Relaxed surfaces of SrYCuTe3 (Cmcm)

Miller indices refer to the conventional cell with roughly a = 4.3 Å, b = 14.6 Å, c = 11.4 Å. A slab's termination, or an adsorbate's site, needn't be the most stable one. Unless it was free, the lattice is the bulk crystal's, which may come from another functional.

A (130) slab with CO added as an adsorbate (1 C, 6 Cu, 1 O, 6 Sr, 18 Te and 6 Y atoms), relaxed in r2SCAN with the first 19 atoms held:
38
Lattice="9.764 0 0 0 11.3895 0 0 0 24.5411" pbc="T T F"
Te 3.039 2.847 6.995
Cu 5.574 2.847 7.144
Sr 9.467 2.847 7.273
Te 6.915 0.737 7.456
Te 6.915 4.958 7.456
Y 4.021 0.106 8.029
Y 4.021 5.589 8.029
Te 1.059 6.386 7.99
Te 1.059 10.698 7.99
Te 4.825 8.542 8.331
Sr 8.267 8.542 8.485
Cu 2.231 8.542 8.954
Cu 2.851 2.847 9.642
Sr 6.681 2.847 10.327
Te 0.235 2.847 10.411
Te 4.019 0.809 10.893
Te 4.019 4.885 10.893
Y 1.053 0 11.021
Y 1.053 5.695 11.021
Te 7.852 6.503 11.129
Te 7.851 10.584 11.129
Te 1.866 8.543 11.625
Sr 5.203 8.544 11.763
Cu 8.999 8.544 12.386
Cu 9.62 2.851 13.085
Sr 3.599 2.848 13.569
Te 7.032 2.852 13.71
Te 1.036 0.696 14.048
Te 1.036 5.003 14.049
Y 7.841 5.804 13.985
Y 7.84 11.29 13.983
Te 4.965 6.49 14.537
Te 4.964 10.61 14.535
Sr 2.352 8.549 14.76
Te 8.787 8.548 15.016
Cu 6.177 8.549 15.645
C 6.075 8.57 17.472
O 5.931 8.595 18.602

A (130) slab with CO added as an adsorbate (1 C, 6 Cu, 1 O, 6 Sr, 18 Te and 6 Y atoms), relaxed in r2SCAN with the first 19 atoms held:
38
Lattice="9.764 0 0 0 11.3895 0 0 0 24.5411" pbc="T T F"
Te 3.039 2.847 6.995
Cu 5.574 2.847 7.144
Sr 9.467 2.847 7.273
Te 6.915 0.737 7.456
Te 6.915 4.958 7.456
Y 4.021 0.106 8.029
Y 4.021 5.589 8.029
Te 1.059 6.386 7.99
Te 1.059 10.698 7.99
Te 4.825 8.542 8.331
Sr 8.267 8.542 8.485
Cu 2.231 8.542 8.954
Cu 2.851 2.847 9.642
Sr 6.681 2.847 10.327
Te 0.235 2.847 10.411
Te 4.019 0.809 10.893
Te 4.019 4.885 10.893
Y 1.053 0 11.021
Y 1.053 5.695 11.021
Te 7.864 6.517 11.116
Te 7.857 10.573 11.153
Te 1.875 8.542 11.636
Sr 5.2 8.522 11.711
Cu 9.005 8.526 12.422
Cu 9.633 2.847 13.092
Sr 3.607 2.838 13.555
Te 7.043 2.835 13.711
Te 1.063 4.991 14.05
Y 7.86 5.788 14.026
Y 7.849 11.279 14.013
Te 1.047 0.69 14.051
Te 4.953 6.417 14.612
Te 4.956 10.643 14.579
Sr 2.401 8.543 14.77
Cu 6.295 8.531 14.899
Te 8.832 8.548 15.065
C 7.757 5.297 16.535
O 7.681 5.095 17.642

A (130) slab with CO added as an adsorbate (1 C, 6 Cu, 1 O, 6 Sr, 18 Te and 6 Y atoms), relaxed in r2SCAN with the first 19 atoms held:
38
Lattice="9.764 0 0 0 11.3895 0 0 0 24.5411" pbc="T T F"
Te 3.039 2.847 6.995
Cu 5.574 2.847 7.144
Sr 9.467 2.847 7.273
Te 6.915 0.737 7.456
Te 6.915 4.958 7.456
Y 4.021 0.106 8.029
Y 4.021 5.589 8.029
Te 1.059 6.386 7.99
Te 1.059 10.698 7.99
Te 4.825 8.542 8.331
Sr 8.267 8.542 8.485
Cu 2.231 8.542 8.954
Cu 2.851 2.847 9.642
Sr 6.681 2.847 10.327
Te 0.235 2.847 10.411
Te 4.019 0.809 10.893
Te 4.019 4.885 10.893
Y 1.053 0 11.021
Y 1.053 5.695 11.021
Te 7.852 6.505 11.146
Te 7.852 10.579 11.147
Te 1.871 8.542 11.629
Sr 5.183 8.542 11.714
Cu 9.019 8.541 12.401
Cu 9.631 2.848 13.087
Sr 3.606 2.848 13.556
Te 7.042 2.847 13.706
Te 1.049 0.699 14.048
Te 1.049 4.997 14.048
Y 7.857 5.797 14.009
Y 7.857 11.286 14.009
Te 4.961 6.424 14.59
Te 4.962 10.66 14.592
Sr 2.394 8.544 14.801
Cu 6.294 8.542 14.879
Te 8.823 8.541 15.048
C 3.701 8.525 17.324
O 4.331 8.518 18.259

A (130) slab (6 Cu, 6 Sr, 18 Te and 6 Y atoms), relaxed in r2SCAN with the first 19 atoms held:
36
Lattice="9.764 0 0 0 11.3895 0 0 0 24.5411" pbc="T T F"
Te 3.039 2.847 6.995
Cu 5.574 2.847 7.144
Sr 9.467 2.847 7.273
Te 6.915 0.737 7.456
Te 6.915 4.958 7.456
Y 4.021 0.106 8.029
Y 4.021 5.589 8.029
Te 1.059 6.386 7.99
Te 1.059 10.698 7.99
Te 4.825 8.542 8.331
Sr 8.267 8.542 8.485
Cu 2.231 8.542 8.954
Cu 2.851 2.847 9.642
Sr 6.681 2.847 10.327
Te 0.235 2.847 10.411
Te 4.019 0.809 10.893
Te 4.019 4.885 10.893
Y 1.053 0 11.021
Y 1.053 5.695 11.021
Te 7.854 6.506 11.148
Te 7.854 10.578 11.148
Te 1.873 8.542 11.634
Sr 5.192 8.542 11.719
Cu 9.019 8.542 12.41
Cu 9.631 2.847 13.088
Sr 3.608 2.848 13.56
Te 7.043 2.847 13.706
Te 1.047 0.695 14.047
Te 1.046 4.999 14.047
Y 7.85 5.8 14.011
Y 7.85 11.284 14.011
Te 4.956 6.428 14.592
Te 4.956 10.655 14.592
Sr 2.406 8.542 14.773
Cu 6.295 8.542 14.897
Te 8.831 8.542 15.055
